Relaxed surfaces of Si2Ca (R-3m)

Miller indices refer to the conventional cell with roughly a = 3.8 Å, c = 15.9 Å. A slab's termination, or an adsorbate's site, needn't be the most stable one. Unless it was free, the lattice is the bulk crystal's, which may come from another functional.

A (10-14) slab (12 Ca and 24 Si atoms), relaxed in r2SCAN+rVV10:
36
Lattice="7.6559 0 0 3.828 6.871 0 0 0 28.7832" pbc="T T F"
Si 8.409 4.018 7.649
Si 3.075 4.014 7.66
Ca 9.569 6.664 7.911
Ca 5.735 6.316 8.017
Si 7.749 1.908 8.54
Si 3.728 1.901 8.555
Si 5.745 2.031 9.968
Si 1.903 1.808 10.096
Ca 3.74 4.27 10.586
Ca 7.741 4.282 10.566
Si 5.732 6.54 11.124
Si 9.576 6.725 11.062
Si 7.669 6.66 12.543
Si 3.81 6.641 12.574
Ca 1.903 2.105 13.126
Ca 5.746 2.167 13.077
Si 7.68 4.51 13.618
Si 3.799 4.482 13.663
Si 5.765 4.526 15.081
Si 9.541 4.498 15.126
Ca 3.834 0.032 15.619
Ca 3.819 6.841 15.667
Si 1.896 2.349 16.202
Si 5.754 2.367 16.17
Si 3.833 2.468 17.621
Si 7.645 2.283 17.683
Ca 5.825 4.738 18.159
Ca 9.479 4.727 18.178
Si 3.833 0.329 18.648
Si 7.648 0.106 18.776
Si 2.009 0.236 20.189
Si 5.643 0.23 20.204
Ca 3.83 2.692 20.727
Ca 7.651 2.344 20.834
Si 6.489 4.994 21.084
Si 8.811 4.99 21.096

A (10-11) slab (5 Ca and 10 Si atoms), relaxed in r2SCAN+rVV10:
15
Lattice="3.828 0 0 -1.914 5.3753 0 0 0 29.2766" pbc="T T F"
Si 0 3.145 7.643
Ca 0 0.03 7.974
Si 1.914 2.346 8.767
Si 1.914 3.694 10.759
Ca 1.914 0.65 11.329
Si 0 2.993 12.042
Si 0 4.394 13.991
Ca 0 1.363 14.638
Si 1.914 3.708 15.286
Si 1.914 5.108 17.234
Ca 1.914 2.076 17.947
Si 0 4.407 18.518
Si 1.914 0.38 20.509
Ca 0 2.696 21.303
Si 1.914 4.956 21.634

A (20-25) slab (20 Ca and 40 Si atoms), relaxed in r2SCAN+rVV10:
60
Lattice="7.6559 0 0 -1.914 11.8836 0 0 0 28.2691" pbc="T T F"
Ca 5.74 8.53 7.282
Ca 1.927 8.773 7.475
Si 0.038 6.411 7.623
Si 3.802 6.362 7.566
Si -0.751 11.192 7.649
Si 4.586 11.189 7.659
Ca 3.829 3.542 8.758
Ca 0.008 3.584 8.837
Si 5.734 5.998 8.932
Si 1.844 1.163 8.983
Si 5.819 1.163 8.986
Si 1.934 6.019 8.969
Si 3.83 0.775 10.319
Ca -0.068 10.274 10.42
Ca 3.902 10.278 10.436
Si 0.005 0.942 10.501
Si 5.743 7.833 10.491
Si 1.921 7.896 10.487
Si 3.83 2.684 11.826
Ca 5.726 5.138 11.873
Ca 1.937 5.154 11.883
Si 0.005 7.568 11.906
Si 3.831 7.573 11.924
Si 0.006 2.797 11.992
Si 1.963 2.432 13.346
Si 5.702 2.431 13.341
Ca 1.918 11.862 13.336
Ca 0.005 0.024 13.397
Si -0.002 9.451 13.392
Si 3.839 9.456 13.406
Ca 0.004 6.696 14.822
Si 1.912 9.147 14.814
Si 5.753 9.153 14.828
Si 1.963 4.29 14.879
Si 5.701 4.288 14.875
Ca 3.833 6.742 14.884
Si 0.002 3.922 16.228
Ca 1.939 1.581 16.347
Ca 5.728 1.566 16.337
Si 1.92 11.031 16.296
Si 5.746 11.036 16.313
Si 3.833 4.035 16.394
Si 0.002 5.777 17.718
Si 3.83 10.707 17.733
Si 0.009 10.77 17.729
Ca 1.849 8.325 17.784
Ca 5.821 8.329 17.8
Si 3.834 5.945 17.901
Si 1.843 5.556 19.233
Si 5.82 5.555 19.237
Si 1.93 0.723 19.288
Si 5.732 0.701 19.251
Ca 0 3.133 19.38
Ca 3.834 3.176 19.461
Si -0.029 0.308 20.598
Si 3.863 0.352 20.649
Si -1.156 7.41 20.57
Si 1.163 7.414 20.56
Ca 3.823 9.827 20.744
Ca 0.01 10.071 20.936

A (0001) slab (6 Ca and 12 Si atoms), relaxed in r2SCAN+rVV10:
18
Lattice="3.828 0 0 0 6.6302 0 0 0 30.8016" pbc="T T F"
Ca 0 0.007 7.704
Si 0 2.214 9.613
Si 1.914 5.527 9.711
Si 1.914 3.292 10.544
Si 0 0.021 10.662
Ca 0 2.239 12.74
Ca 1.914 5.499 12.784
Si 1.914 1.103 14.907
Si 0 4.422 14.932
Si 0 2.208 15.869
Si 1.914 5.527 15.894
Ca 1.914 1.132 18.017
Ca 0 4.391 18.062
Si 0 6.609 20.139
Si 1.914 3.338 20.257
Si 1.914 1.104 21.091
Si 0 4.416 21.188
Ca 0 6.624 23.098
